Relaxed surfaces of Sr5Nb4O15 (P-3c1)

Miller indices refer to the conventional cell with roughly a = 5.7 Å, c = 23.0 Å. A slab's termination, or an adsorbate's site, needn't be the most stable one. Unless it was free, the lattice is the bulk crystal's, which may come from another functional.

A (01-14) slab (24 Nb, 90 O and 30 Sr atoms), relaxed in r2SCAN:
144
Lattice="5.6711 0 0 0 30.2135 0 0 0 26.5617" pbc="T T F"
O 4.515 3.506 7.444
O 1.156 18.613 7.444
O 2.594 6.09 7.475
O 3.077 21.197 7.475
O 1.047 0.623 7.945
O 4.624 15.729 7.945
O 3.856 0.709 8.043
Nb 2.962 4.429 8.042
O 1.815 15.816 8.043
Nb 2.71 19.536 8.042
Nb 5.321 1.753 8.194
Nb 0.35 16.86 8.194
O 1.483 3.36 8.354
O 4.188 18.467 8.354
Sr 3.304 13.842 8.626
Sr 2.367 28.948 8.626
O 5.543 12.749 9.043
O 0.128 27.855 9.043
O 3.136 10.079 9.415
O 2.535 25.186 9.415
Sr 0.043 10.275 9.467
Sr 5.628 25.381 9.467
Sr 2.986 7.492 9.638
Sr 2.686 22.598 9.638
O 5.586 7.723 9.72
O 0.085 22.829 9.72
O 3.366 4.903 9.815
O 2.305 20.01 9.815
O 5.173 2.126 10.004
O 0.498 17.233 10.004
Sr 0.135 4.59 10.12
Sr 5.536 19.697 10.12
Sr 2.628 1.565 10.217
Sr 3.043 16.672 10.217
O 1.807 14.345 10.571
O 3.864 29.452 10.571
Nb 0.211 13.426 10.763
O 4.587 14.783 10.849
Nb 5.46 28.532 10.763
O 1.084 29.889 10.849
O 1.345 11.627 11.116
O 4.326 26.734 11.116
Nb 2.97 10.56 11.254
O 4.232 11.996 11.286
Nb 2.701 25.667 11.254
O 1.439 27.103 11.286
O 1.435 6.208 11.509
O 1.723 8.925 11.471
O 4.237 21.315 11.509
O 3.948 24.032 11.471
O 1.762 3.464 11.601
Nb 0.139 7.683 11.624
O 3.909 18.571 11.601
Nb 5.532 22.789 11.624
O 4.566 9.306 11.67
O 1.105 24.413 11.67
O 4.222 6.539 11.863
O 1.449 21.646 11.863
Nb 2.971 4.798 12.064
Nb 2.7 19.905 12.064
O 4.57 3.865 12.207
O 1.101 18.971 12.207
Sr 5.558 1.507 12.423
Sr 0.113 16.614 12.423
O 3.06 1.141 12.735
O 2.611 16.248 12.735
Sr 2.99 13.644 12.81
Sr 2.681 28.751 12.81
O 0.335 13.587 12.912
O 5.336 28.693 12.912
Sr 0.174 10.747 13.281
O 2.779 10.747 13.281
O 2.892 25.854 13.281
Sr 5.497 25.854 13.281
O 0.335 7.907 13.65
O 5.336 23.014 13.65
O 2.611 5.246 13.827
Sr 2.99 7.849 13.752
O 3.06 20.353 13.827
Sr 2.681 22.956 13.752
Sr 0.113 4.879 14.139
Sr 5.558 19.986 14.139
O 1.101 2.522 14.355
O 4.57 17.629 14.355
Nb 2.7 1.588 14.498
Nb 2.971 16.695 14.498
O 4.222 14.954 14.699
O 1.449 30.061 14.699
O 4.566 12.187 14.891
Nb 0.139 13.811 14.938
O 1.105 27.294 14.891
Nb 5.532 28.918 14.938
O 3.909 2.923 14.961
O 1.762 18.03 14.961
O 4.237 0.179 15.052
O 1.723 12.569 15.091
O 1.435 15.286 15.052
O 3.948 27.675 15.091
O 4.232 9.497 15.276
Nb 2.97 10.933 15.308
O 1.439 24.604 15.276
Nb 2.701 26.04 15.308
O 1.345 9.866 15.446
O 4.326 24.973 15.446
O 4.587 6.711 15.713
O 1.084 21.818 15.713
Nb 0.211 8.068 15.798
Nb 5.46 23.175 15.798
O 1.807 7.149 15.991
O 3.864 22.255 15.991
Sr 3.043 4.822 16.345
Sr 2.628 19.929 16.345
Sr 5.536 1.797 16.442
Sr 0.135 16.903 16.442
O 0.498 4.261 16.558
O 5.173 19.368 16.558
O 2.305 1.483 16.746
O 3.366 16.59 16.746
O 5.586 13.771 16.841
O 0.085 28.878 16.841
Sr 2.986 14.002 16.924
Sr 2.686 29.109 16.924
Sr 0.043 11.219 17.095
O 3.136 11.414 17.147
Sr 5.628 26.326 17.095
O 2.535 26.521 17.147
O 5.543 8.745 17.519
O 0.128 23.852 17.519
Sr 3.304 7.652 17.936
Sr 2.367 22.759 17.936
O 4.188 3.027 18.208
O 1.483 18.133 18.208
Nb 0.35 4.634 18.368
Nb 5.321 19.741 18.368
Nb 2.71 1.958 18.52
O 1.815 5.678 18.519
Nb 2.962 17.064 18.52
O 3.856 20.785 18.519
O 4.624 5.764 18.617
O 1.047 20.871 18.617
O 3.077 0.296 19.086
O 1.156 2.88 19.118
O 2.594 15.403 19.086
O 4.515 17.987 19.118

A (10-10) slab (24 Nb, 90 O and 30 Sr atoms), relaxed in r2SCAN:
144
Lattice="5.6711 0 0 0 22.9548 0 0 0 29.7124" pbc="T T F"
O 0.19 5.604 7.216
O 5.481 17.081 7.216
O 2.436 10.078 8.143
O 3.236 21.555 8.143
Sr 5.597 3.353 8.423
Sr 0.004 10.745 8.395
Sr 0.074 14.83 8.423
Sr 5.667 22.223 8.395
Nb 0.197 6.83 8.516
O 4.672 8.242 8.536
Nb 5.474 18.307 8.516
O 0.999 19.719 8.536
O 3.147 3.622 8.684
O 2.524 15.1 8.684
O 1.406 1.325 8.766
O 4.265 12.802 8.766
O 1.885 7.454 9.08
O 3.786 18.932 9.08
O 4.415 1.193 9.244
O 1.256 12.671 9.244
Nb 2.824 2.041 9.714
Nb 2.857 9.269 9.685
Nb 2.848 13.519 9.714
Nb 2.814 20.746 9.685
O 5.407 5.773 10.006
O 0.264 17.251 10.006
Sr 2.921 5.485 10.235
Sr 2.75 16.962 10.235
O 4.331 10.171 10.398
O 1.34 21.649 10.398
O 1.341 3.555 10.672
O 1.492 9.985 10.741
O 4.331 15.032 10.672
O 4.18 21.462 10.741
O 4.327 3.347 11.095
O 1.344 14.825 11.095
Sr 0.028 0.756 11.429
Sr 5.643 12.234 11.429
O 2.51 1.28 11.484
O 3.195 7.83 11.533
O 3.161 12.757 11.484
O 2.476 19.307 11.533
Sr 5.664 8.256 11.665
Sr 0.007 19.733 11.665
Nb 0.058 4.432 11.762
Nb 5.613 15.91 11.762
O 1.41 5.85 12.27
O 4.261 17.327 12.27
O 4.265 5.571 12.636
O 1.406 17.048 12.636
Sr 2.815 10.814 13.026
Sr 2.856 22.292 13.026
Sr 2.912 3.102 13.204
Nb 2.873 6.979 13.237
O 5.345 10.252 13.179
Sr 2.759 14.58 13.204
Nb 2.798 18.456 13.237
O 0.326 21.73 13.179
O 0.4 3.528 13.384
O 5.271 15.005 13.384
O 4.548 1.273 13.678
O 1.123 12.75 13.678
O 1.414 8.099 13.774
O 4.258 19.577 13.774
O 4.252 7.927 14.205
O 1.419 19.405 14.205
O 1.668 1.176 14.401
O 4.003 12.654 14.401
Nb 0.083 9.487 14.829
Nb 5.589 20.964 14.829
Nb 0.083 1.991 14.883
Sr 0.028 5.739 14.856
O 2.584 5.739 14.856
Nb 5.589 13.468 14.883
O 3.087 17.216 14.856
Sr 5.643 17.216 14.856
O 1.668 10.301 15.311
O 4.003 21.779 15.311
O 4.252 3.55 15.507
O 1.419 15.028 15.507
O 1.414 3.378 15.938
O 4.258 14.856 15.938
O 4.548 10.205 16.034
O 1.123 21.682 16.034
O 0.4 7.95 16.328
O 5.271 19.427 16.328
O 5.345 1.225 16.533
Nb 2.873 4.499 16.476
Sr 2.912 8.375 16.508
O 0.326 12.703 16.533
Nb 2.798 15.976 16.476
Sr 2.759 19.852 16.508
Sr 2.815 0.663 16.687
Sr 2.856 12.14 16.687
O 4.265 5.906 17.076
O 1.406 17.384 17.076
O 1.41 5.628 17.442
O 4.261 17.105 17.442
Nb 0.058 7.045 17.95
Nb 5.613 18.522 17.95
Sr 5.664 3.222 18.047
Sr 0.007 14.699 18.047
O 3.195 3.647 18.18
O 2.51 10.198 18.228
O 2.476 15.125 18.18
O 3.161 21.675 18.228
Sr 0.028 10.721 18.284
Sr 5.643 22.199 18.284
O 4.327 8.13 18.618
O 1.344 19.608 18.618
O 1.492 1.493 18.971
O 1.341 7.923 19.041
O 4.18 12.97 18.971
O 4.331 19.4 19.041
O 4.331 1.306 19.315
O 1.34 12.783 19.315
Sr 2.921 5.993 19.478
Sr 2.75 17.47 19.478
O 5.407 5.704 19.707
O 0.264 17.182 19.707
Nb 2.857 2.209 20.027
Nb 2.824 9.436 19.998
Nb 2.814 13.686 20.027
Nb 2.848 20.914 19.998
O 4.415 10.284 20.469
O 1.256 21.762 20.469
O 1.885 4.023 20.632
O 3.786 15.5 20.632
O 1.406 10.153 20.947
O 4.265 21.63 20.947
O 3.147 7.855 21.029
O 2.524 19.333 21.029
O 4.672 3.236 21.177
Nb 0.197 4.647 21.196
O 0.999 14.713 21.177
Nb 5.474 16.125 21.196
Sr 0.004 0.732 21.317
Sr 5.597 8.125 21.29
Sr 5.667 12.21 21.317
Sr 0.074 19.602 21.29
O 2.436 1.4 21.57
O 3.236 12.877 21.57
O 0.19 5.874 22.496
O 5.481 17.351 22.496

A (10-13) slab (24 Nb, 90 O and 30 Sr atoms), relaxed in r2SCAN with the first 50 atoms held:
144
Lattice="5.6711 0 0 2.8355 27.2766 0 0 0 27.7902" pbc="T T F"
O 6.032 13.82 11.833
O 2.475 16.857 11.824
O 1.603 0.017 12.089
O 1.242 3.045 12.094
Sr 2.836 14.322 12.149
Nb 5.671 23.399 12.139
Sr 5.671 5.32 12.207
O 6.963 19.32 12.166
O 2.574 5.554 12.364
O 4.118 19.075 12.547
O 1.296 7.97 12.684
Nb 5.671 12.262 12.772
Sr 2.836 21.494 12.862
O 5.428 21.494 12.862
Nb 2.836 3.45 12.952
O 4.132 7.742 13.039
O 4.118 23.913 13.176
O 5.41 10.158 13.359
Sr 2.836 10.392 13.517
Sr 5.671 1.39 13.575
O 4.078 12.667 13.63
O 4.439 15.695 13.635
Nb 5.671 19.59 13.585
O 6.963 23.669 13.557
O 3.196 1.892 13.891
O 8.146 26.132 13.9
O 4.379 4.355 14.233
Nb 5.671 8.434 14.205
O 6.904 12.329 14.156
O 7.264 15.357 14.161
Sr 5.671 26.633 14.215
Sr 2.836 17.632 14.274
O 5.932 17.866 14.431
O 1.554 4.111 14.614
O 7.211 20.282 14.751
Nb 2.836 24.574 14.838
Sr 2.836 6.53 14.928
O 5.914 6.53 14.928
Nb 5.671 15.762 15.018
O 4.375 20.054 15.106
O 1.554 8.949 15.243
O 3.097 22.469 15.426
O 4.379 8.704 15.624
Sr 2.836 13.702 15.642
Sr 5.671 22.704 15.583
O 1.233 0.73 15.701
Nb 5.671 4.625 15.651
O 4.429 24.979 15.696
O 3.196 11.167 15.966
O 5.31 14.204 15.957
O 3.597 25.356 6.985
O 3.798 15.377 7.205
O 6.115 7.205 7.597
O 5.754 1.004 7.866
Sr 2.575 8.146 8.047
O 3.708 5.809 8.117
Sr 5.511 16.855 8.191
Nb 2.89 26.506 8.177
O 7.519 22.837 8.271
Sr 5.48 24.182 8.387
O 4.496 21.734 8.466
Nb 3.014 14.597 8.638
Nb 5.352 6.15 8.852
O 4.128 9.947 8.865
O 3.058 12.713 8.883
O 6.89 15.012 8.9
O 1.413 10.36 8.985
O 6.909 26.112 9.09
O 5.987 4.445 9.348
Sr 2.708 4.055 9.53
Sr 5.878 12.664 9.489
O 7.126 18.194 9.519
Nb 3.013 22.156 9.456
O 4.144 26.213 9.58
O 2.567 1.548 9.786
Nb 2.947 10.872 9.941
O 4.385 18.034 9.949
O 4.094 15.14 10.012
Sr 5.668 1.995 10.107
O 1.623 6.935 10.092
Sr 5.701 20.34 10.181
O 2.939 20.436 10.376
O 4.512 6.912 10.464
O 4.055 23.273 10.623
Nb 5.665 27.209 10.66
Sr 5.697 9.286 10.811
Nb 2.763 18.413 10.805
O 6.929 22.519 10.93
O 2.998 9.204 11.078
O 4.47 11.59 11.117
O 1.595 11.499 11.429
O 4.449 0.354 11.496
O 4.067 3.465 11.54
O 5.961 25.143 11.474
Sr 2.817 25.375 11.514
Nb 2.779 7.32 11.564
Sr 5.636 16.471 11.657
Sr 5.706 11.553 16.133
Nb 2.892 20.704 16.226
O 4.058 0.393 16.294
Sr 2.854 2.649 16.277
O 5.381 2.881 16.317
O 7.275 24.559 16.25
O 4.076 16.525 16.361
O 6.872 16.434 16.673
O 2.673 18.82 16.713
O 4.413 5.505 16.86
Nb 2.908 9.61 16.985
Sr 5.645 18.738 16.979
Nb 5.677 0.815 17.131
O 1.616 4.751 17.167
O 6.83 21.111 17.326
O 2.732 7.588 17.414
Sr 5.641 7.684 17.61
O 4.048 21.089 17.699
Sr 5.674 26.029 17.683
O 1.286 9.99 17.842
O 1.577 12.884 17.778
Nb 2.724 17.152 17.849
O 3.104 26.476 18.004
O 1.527 1.811 18.211
Nb 2.658 5.868 18.334
O 4.216 9.83 18.272
Sr 5.464 15.36 18.301
Sr 2.963 23.969 18.261
O 5.356 23.579 18.442
O 4.433 1.912 18.701
O 4.258 17.664 18.805
O 4.452 13.012 18.89
O 2.613 15.311 18.907
O 7.215 18.077 18.925
Nb 5.99 21.874 18.938
Nb 2.657 13.427 19.153
O 1.175 6.29 19.324
Sr 5.862 3.842 19.403
O 3.824 5.187 19.52
Nb 2.781 1.518 19.613
Sr 5.831 11.169 19.599
Sr 3.096 19.877 19.743
O 7.634 22.215 19.673
O 5.588 27.02 19.924
O 5.227 20.819 20.193
O 1.873 12.647 20.585
O 2.074 2.668 20.806

A (11-22) slab (32 Nb, 120 O and 40 Sr atoms), relaxed in r2SCAN with the first 86 atoms held:
192
Lattice="9.8226 0 0 0 23.645 0 0 0 28.893" pbc="T T F"
O 0.589 5.362 12.101
O 5.953 5.365 12.091
Nb 4.911 11.121 12.192
Nb 0 22.943 12.192
O 3.28 10.254 12.35
O 6.542 12.595 12.287
O 0.589 17.125 12.345
O 5.953 17.122 12.355
Sr 6.548 0.436 12.473
Sr 1.637 12.258 12.473
O 4.408 19.388 12.594
O 8.694 19.391 12.584
O 1.631 0.647 12.795
Nb 3.274 1.674 12.779
O 4.911 2.909 12.834
Nb 8.186 13.497 12.779
O 4.408 7.482 12.935
O 8.694 7.479 12.944
Sr 0 2.851 13.07
Sr 4.911 14.673 13.07
O 0.503 10.042 13.206
O 6.04 10.045 13.196
O 0 14.615 13.306
O 3.28 16.877 13.345
Nb 6.548 4.028 13.361
Nb 1.637 15.85 13.361
O 0.503 21.781 13.546
O 6.04 21.778 13.556
Sr 3.274 5.266 13.667
Sr 8.186 17.088 13.667
O 4.322 0.4 13.796
O 8.781 0.402 13.786
O 1.632 7.27 13.79
O 8.191 4.93 13.853
Nb 0 6.403 13.948
Nb 4.911 18.226 13.948
O 4.322 12.162 14.039
O 8.781 12.159 14.049
Sr 6.548 7.759 14.283
O 2.666 14.362 14.328
O 7.156 14.362 14.328
Sr 1.637 19.582 14.283
O 3.28 21.569 14.402
O 6.543 18.92 14.491
O 2.666 2.482 14.565
O 7.156 2.482 14.565
Sr 3.274 9.085 14.61
Sr 8.186 20.907 14.61
O 1.042 4.685 14.844
O 5.501 4.682 14.854
Nb 0 10.441 14.945
Nb 4.911 22.263 14.945
O 1.631 11.915 15.04
O 8.191 9.574 15.103
O 1.042 16.442 15.107
O 5.501 16.445 15.097
Sr 6.548 11.578 15.226
Sr 1.637 23.401 15.226
O 3.783 18.711 15.337
O 9.319 18.708 15.347
Nb 8.186 0.994 15.532
Nb 3.274 12.816 15.532
O 6.542 23.612 15.548
O 0 2.229 15.587
O 3.783 6.799 15.697
O 9.319 6.802 15.687
Sr 4.911 2.171 15.823
Sr 0 13.993 15.823
O 1.128 9.365 15.949
O 5.415 9.362 15.958
Nb 1.637 3.348 16.114
O 4.911 13.935 16.059
Nb 6.548 15.17 16.114
O 8.191 16.197 16.098
O 1.128 21.098 16.309
O 5.415 21.101 16.299
Sr 8.186 4.586 16.42
Sr 3.274 16.408 16.42
O 6.543 6.59 16.543
O 3.869 23.367 16.538
O 9.233 23.364 16.548
O 3.28 4.249 16.606
Nb 4.911 5.723 16.701
Nb 0 17.546 16.701
O 3.869 11.479 16.802
O 9.233 11.482 16.792
O 1.689 11.005 8.093
O 6.465 22.644 8.204
O 3.775 0.353 8.436
O 8.705 12.193 8.489
O 9.089 1.312 8.627
Sr 3.856 10.21 8.828
O 4.346 13.014 8.793
Sr 8.668 22.566 9.142
Nb 0.475 11.7 9.233
O 2.66 3.649 9.285
Nb 5.287 23.478 9.29
O 7.254 3.78 9.375
Sr 1.775 1.391 9.563
O 0.989 6.244 9.694
O 1.636 13.316 9.712
Sr 6.768 12.895 9.785
Nb 8.312 2.348 9.944
O 5.593 18.036 9.876
O 8.623 20.057 9.861
O 6.484 1.184 10.05
Nb 3.462 13.968 10.057
O 3.793 8.248 10.18
O 5.002 15.319 10.238
Sr 4.953 3.392 10.332
O 0.055 3.487 10.276
O 0.335 10.288 10.431
O 5.543 10.873 10.441
O 8.352 17.275 10.372
Nb 1.689 4.733 10.453
Sr 0.031 15.201 10.569
Nb 6.477 16.663 10.643
O 5.091 22.122 10.616
O 1.037 22.536 10.694
Sr 8.26 5.626 10.81
O 6.579 7.636 10.79
O 1.445 19.278 10.864
O 3.481 5.616 11.043
Sr 3.292 17.772 11.007
Nb 9.46 18.914 10.976
O 3.85 0.919 11.135
Nb 4.852 7.072 11.205
O 9.14 1.017 11.29
O 9.197 12.853 11.256
O 2.387 15.294 11.326
Sr 1.607 8.149 11.394
O 7.512 14.974 11.391
Sr 6.485 20.383 11.386
O 3.871 12.915 11.493
O 8.175 22.201 11.691
Sr 8.16 9.675 11.876
Sr 3.141 22.044 11.882
O 7.518 3.077 11.953
O 2.343 3.194 11.973
O 7.48 13.65 16.92
O 2.304 13.767 16.94
Sr 1.662 7.169 17.017
Sr 6.681 18.445 17.011
O 1.648 18.288 17.202
O 5.951 3.929 17.4
O 2.31 1.87 17.502
Sr 8.216 8.695 17.499
Sr 3.337 20.106 17.507
O 7.436 1.551 17.567
O 0.625 3.991 17.637
O 0.683 15.827 17.603
Nb 4.971 9.772 17.688
O 5.973 15.925 17.758
O 6.342 11.228 17.85
Nb 0.363 21.575 17.917
Sr 6.531 22.717 17.886
O 8.377 21.211 18.029
O 3.243 9.208 18.103
Sr 1.563 11.218 18.083
Nb 3.346 0.181 18.25
O 8.785 17.953 18.199
Sr 9.792 1.643 18.324
O 4.731 18.367 18.277
Nb 8.134 12.111 18.44
O 4.279 5.972 18.452
O 9.488 6.556 18.462
O 1.471 23.214 18.521
O 9.768 13.357 18.617
Sr 4.869 13.452 18.561
O 4.821 1.525 18.655
O 6.029 8.597 18.713
Nb 6.36 2.876 18.836
O 3.338 15.66 18.843
Nb 1.51 14.496 18.949
O 1.199 20.432 19.032
O 4.229 22.453 19.017
Sr 3.054 3.949 19.108
O 8.187 3.528 19.181
O 8.833 10.6 19.199
Sr 8.047 15.453 19.33
O 2.568 13.064 19.518
O 7.163 13.195 19.608
Nb 4.536 17.011 19.603
Nb 9.348 5.144 19.66
Sr 1.155 17.923 19.751
O 5.477 3.83 20.1
Sr 5.967 6.634 20.065
O 0.733 15.532 20.266
O 1.118 4.651 20.404
O 6.048 16.491 20.457
O 3.358 17.845 20.689
O 8.134 5.839 20.8

A (11-21) slab (32 Nb, 120 O and 40 Sr atoms), relaxed in r2SCAN with the first 86 atoms held:
192
Lattice="9.8226 0 0 4.9113 23.1293 0 0 0 28.7904" pbc="T T F"
Sr 1.637 2.184 11.98
O 9.823 4.682 12.043
Nb 8.186 3.449 12.136
O 3.869 14.011 12.149
O 9.233 14.013 12.139
O 7.578 16.232 12.164
O 12.067 16.232 12.164
O 6.542 2.431 12.274
Sr 4.911 4.653 12.285
Nb 1.637 5.856 12.433
O 6.543 9.126 12.474
Sr 8.186 7.121 12.59
O 8.694 20.669 12.648
Nb 4.911 8.284 12.733
O 5.953 18.39 12.69
O 10.412 18.391 12.68
O 4.408 20.668 12.658
O 3.28 6.81 12.814
Sr 11.46 9.67 12.904
Sr 8.186 11.026 13.072
Nb 4.911 12.412 13.243
O 6.542 13.886 13.162
O 1.128 0.026 13.328
O 5.415 0.028 13.319
O 3.869 2.306 13.286
O 9.233 2.305 13.297
Sr 11.46 13.574 13.387
O 3.28 11.57 13.503
Nb 8.186 14.84 13.543
Sr 4.911 16.043 13.692
O 13.103 18.264 13.703
O 2.245 4.464 13.812
O 7.578 4.464 13.812
O 5.953 6.684 13.827
O 10.412 6.683 13.838
Nb 11.46 17.246 13.84
O 9.823 16.014 13.933
Sr 8.186 18.512 13.997
Nb 4.911 19.675 14.14
O 13.102 23.049 14.193
Sr 11.46 21.061 14.311
O 4.408 8.887 14.413
O 8.694 8.886 14.423
O 6.04 11.463 14.368
O 10.326 11.461 14.377
Sr 8.186 22.416 14.479
O 6.543 20.429 14.597
Nb 9.823 0.673 14.65
Sr 6.548 1.836 14.794
O 4.911 4.335 14.857
Nb 3.274 3.102 14.95
O 4.322 13.665 14.953
O 8.781 13.664 14.963
O 7.156 15.884 14.978
O 12.489 15.884 14.978
O 1.631 2.084 15.088
Sr 9.823 4.305 15.099
Nb 6.548 5.508 15.247
O 11.454 8.779 15.288
Sr 3.274 6.774 15.404
Nb 9.823 7.937 15.547
O 5.501 18.043 15.494
O 10.864 18.042 15.504
O 9.319 20.321 15.472
O 13.606 20.322 15.462
O 8.191 6.462 15.628
Sr 6.548 9.323 15.719
Sr 3.274 10.678 15.886
O 11.454 13.539 15.976
O 4.322 1.957 16.111
O 8.781 1.959 16.101
Nb 9.823 12.064 16.057
O 5.415 22.809 16.133
O 10.951 22.808 16.142
Sr 6.548 13.227 16.201
O 8.191 11.222 16.317
Nb 3.274 14.493 16.357
Sr 9.823 15.696 16.506
O 8.191 17.917 16.517
O 2.666 4.116 16.627
O 7.156 4.116 16.627
O 10.864 6.337 16.641
O 5.501 6.336 16.652
O 4.911 15.666 16.747
Nb 6.548 16.899 16.654
Sr 13.097 18.165 16.811
O 1.827 0.18 7.94
O 8.897 1.437 7.903
O 7.428 4.927 8.305
O 2.442 5.242 8.314
O 4.368 2.592 8.622
Sr 6.907 2.508 8.721
Sr 4.055 0.021 8.812
Nb 0.607 1.14 8.843
O 10.507 12.199 8.819
O 8.551 9.487 8.862
Nb 3.3 3.971 9.29
O 11.444 9.096 9.305
O 1.582 2.768 9.365
Sr 9.911 4.859 9.427
Sr 3.316 7.393 9.528
O 5.816 7.662 9.531
O 4.268 13.848 9.511
Nb 6.758 6.029 9.597
O 8.725 14.461 9.615
O 4.895 5.106 9.74
Sr 2.694 11.614 9.834
O 8.543 6.92 9.876
Nb 9.724 8.606 9.85
O 8.942 21.091 9.921
Sr 6.576 10.082 10.123
O 10.773 18.685 10.116
Nb 9.646 12.918 10.23
O 11.488 14.478 10.242
O 5.458 19.135 10.187
O 0.323 0.179 10.423
O 6.041 0.651 10.392
O 8.613 2.883 10.419
O 8.064 11.914 10.642
Sr 6.6 13.996 10.609
Nb 3.387 14.974 10.65
O 4.922 16.375 10.769
Sr 9.803 16.407 10.839
O 8.113 18.483 10.799
O 11.079 6.81 10.851
Nb 6.402 17.809 11.004
O 3.367 0.672 11.119
O 2.736 4.388 11.128
Nb 9.843 19.991 11.119
Sr 12.926 18.826 11.2
O 7.094 5.158 11.275
Sr 6.712 21.299 11.298
O 3.892 9.068 11.413
O 10.913 11.94 11.516
O 9.392 9.165 11.589
O 5.375 11.801 11.564
O 11.456 20.861 11.668
Sr 13.048 22.736 11.702
Nb 5.005 1.069 11.899
Nb 9.729 19.279 16.891
Sr 6.597 20.741 17.089
O 8.19 22.616 17.122
O 9.359 8.547 17.226
O 5.342 11.184 17.201
O 3.821 8.408 17.274
O 10.842 11.28 17.377
O 7.64 15.19 17.516
Sr 12.933 22.178 17.492
Sr 1.808 1.522 17.59
Nb 4.89 0.357 17.671
O 11.998 15.96 17.663
O 11.367 19.676 17.672
Nb 8.332 2.539 17.786
O 3.655 13.539 17.94
O 6.621 1.865 17.991
Sr 4.931 3.941 17.951
O 9.812 3.973 18.021
Nb 1.524 5.374 18.141
O 6.67 8.434 18.149
Sr 8.134 6.352 18.181
O 6.121 17.466 18.372
O 8.693 19.697 18.399
O 4.588 20.17 18.367
O 3.246 5.87 18.548
O 9.275 1.213 18.603
Nb 5.088 7.43 18.56
O 3.961 1.663 18.675
Sr 8.157 10.266 18.667
Nb 5.01 11.743 18.94
O 6.191 13.429 18.915
O 10.703 22.387 18.87
Sr 2.217 8.734 18.957
O 9.839 15.243 19.05
O 6.009 5.888 19.175
Nb 7.976 14.319 19.194
O 10.466 6.5 19.28
O 8.918 12.687 19.26
Sr 11.418 12.955 19.262
Sr 4.823 15.489 19.364
O 13.152 17.58 19.426
O 3.29 11.253 19.486
Nb 11.434 16.377 19.5
O 6.183 10.861 19.928
Nb 4.305 19.208 19.947
O 4.227 8.149 19.972
Sr 10.678 20.327 19.979
Sr 7.827 17.841 20.069
O 10.366 17.756 20.169
O 12.292 15.106 20.477
O 7.306 15.421 20.485
O 5.837 18.911 20.888
O 12.907 20.168 20.85
